Relaxed crystal structures

ZnAlSbTe (R3m), relaxed in r2SCAN+rVV10:
{"group": "R3m", "cell": {"a": 4.331, "c": 42.404}, "sites": [["Zn", "3a", 0, 0, 0], ["Sb", "3a", 0, 0, 0.0615], ["Al", "3a", 0, 0, 0.7487], ["Sb", "3a", 0, 0, 0.8123], ["Al", "3a", 0, 0, 0.4994], ["Te", "3a", 0, 0, 0.5622], ["Zn", "3a", 0, 0, 0.2504], ["Te", "3a", 0, 0, 0.3115]]}

ZnAlSbTe (P3m1), relaxed in r2SCAN+rVV10:
{"group": "P3m1", "cell": {"a": 4.316, "c": 7.111}, "sites": [["Zn", "1b", "1/3", "2/3", 0], ["Sb", "1b", "1/3", "2/3", 0.3666], ["Al", "1c", "2/3", "1/3", 0.4902], ["Te", "1c", "2/3", "1/3", 0.8656]]}

BeZn3Al4Sb4Te4 (R3m), relaxed in r2SCAN+rVV10:
{"group": "R3m", "cell": {"a": 8.596, "c": 21.002}, "sites": [["Be", "3a", 0, 0, 0.002], ["Zn", "9b", 0.4996, 0.5004, 0.0043], ["Sb", "3a", 0, 0, 0.1213], ["Sb", "9b", 0.5001, 0.4999, 0.1275], ["Al", "3a", 0, 0, 0.5013], ["Al", "9b", 0.5009, 0.4991, 0.5012], ["Te", "3a", 0, 0, 0.6271], ["Te", "9b", 0.4936, 0.5064, 0.6285]]}

BeZn3Al4Sb4Te4 (Pm), relaxed in r2SCAN+rVV10:
{"group": "Pm", "cell": {"a": 6.059, "b": 8.591, "c": 8.578, "beta": 90.03}, "sites": [["Be", "1a", 0, 0, 0.8664], ["Zn", "1b", -0.0042, 0.5, 0.8611], ["Zn", "2c", 0.496, 0.2459, 0.1218], ["Te", "1a", 0.7624, 0, 0.1042], ["Te", "1b", 0.7465, 0.5, 0.1142], ["Te", "2c", 0.2357, 0.2387, 0.8717], ["Al", "1a", 0.99, 0, 0.3731], ["Al", "1b", 0.991, 0.5, 0.3734], ["Al", "2c", 0.4918, 0.2446, 0.6185], ["Sb", "1a", 0.7557, 0, 0.6353], ["Sb", "1b", 0.7343, 0.5, 0.6235], ["Sb", "2c", 0.2433, 0.2485, 0.3653]]}

Zn3Al5SiSb3Te4 (Pm), relaxed in r2SCAN+rVV10:
{"group": "Pm", "cell": {"a": 6.07, "b": 8.595, "c": 8.592, "beta": 90.05}, "sites": [["Al", "1a", 0.988, 0, 0.859], ["Zn", "1b", -0.0008, 0.5, 0.8719], ["Zn", "2c", 0.5014, 0.2488, 0.1422], ["Te", "1a", 0.7633, 0, 0.1292], ["Te", "1b", 0.7587, 0.5, 0.1303], ["Te", "2c", 0.2581, 0.2475, 0.8826], ["Al", "1a", 0.9902, 0, 0.4044], ["Al", "1b", 1.005, 0.5, 0.3907], ["Al", "2c", 0.5189, 0.2342, 0.6267], ["Si", "1a", 0.7466, 0, 0.6324], ["Sb", "1b", 0.741, 0.5, 0.6349], ["Sb", "2c", 0.2494, 0.2462, 0.3835]]}

Zn4Al4Sb3AsTe4 (Pm), relaxed in r2SCAN+rVV10:
{"group": "Pm", "cell": {"a": 6.058, "b": 8.556, "c": 8.574, "beta": 89.97}, "sites": [["Zn", "1a", 0.988, 0, 0.854], ["Zn", "1b", 0.0089, 0.5, 0.8668], ["Zn", "2c", 0.4992, 0.247, 0.1343], ["Te", "1a", 0.7591, 0, 0.1221], ["Te", "1b", 0.7574, 0.5, 0.1231], ["Te", "2c", 0.2574, 0.245, 0.8761], ["Al", "1a", 0.9832, 0, 0.3917], ["Al", "1b", 1.0016, 0.5, 0.3828], ["Al", "2c", 0.5105, 0.2383, 0.6224], ["As", "1a", 0.7434, 0, 0.6264], ["Sb", "1b", 0.7456, 0.5, 0.6303], ["Sb", "2c", 0.246, 0.2455, 0.3775]]}

BeZn3Al4Sb4Te4 (Pm), relaxed in r2SCAN+rVV10:
{"group": "Pm", "cell": {"a": 6.063, "b": 8.591, "c": 17.149, "beta": 90.01}, "sites": [["Be", "1a", 0, 0, 0], ["Zn", "1b", -0.005, 0.5, 0.9982], ["Te", "2c", 0.2381, 0.2395, 0.0017], ["Zn", "2c", 0.5101, 0.2507, 0.123], ["Te", "1a", 0.7643, 0, 0.1179], ["Te", "1b", 0.7662, 0.5, 0.1294], ["Zn", "1a", 0.0117, 0, 0.2442], ["Be", "1b", 0.01, 0.5, 0.2448], ["Te", "2c", 0.2444, 0.2614, 0.2447], ["Zn", "2c", 0.4972, 0.2554, 0.3706], ["Te", "1a", 0.7463, 0, 0.3663], ["Te", "1b", 0.767, 0.5, 0.3617], ["Al", "1a", -0.0049, 0, 0.4954], ["Al", "1b", -0.004, 0.5, 0.4954], ["Sb", "2c", 0.2468, 0.2505, 0.4928], ["Al", "2c", 0.4849, 0.25, 0.6221], ["Sb", "1a", 0.7396, 0, 0.6215], ["Sb", "1b", 0.7399, 0.5, 0.6209], ["Al", "1a", -0.0165, 0, 0.7506], ["Al", "1b", -0.0155, 0.5, 0.7504], ["Sb", "2c", 0.2394, 0.249, 0.7502], ["Al", "2c", 0.4963, 0.2443, 0.8753], ["Sb", "1a", 0.7604, 0, 0.884], ["Sb", "1b", 0.7368, 0.5, 0.8784]]}
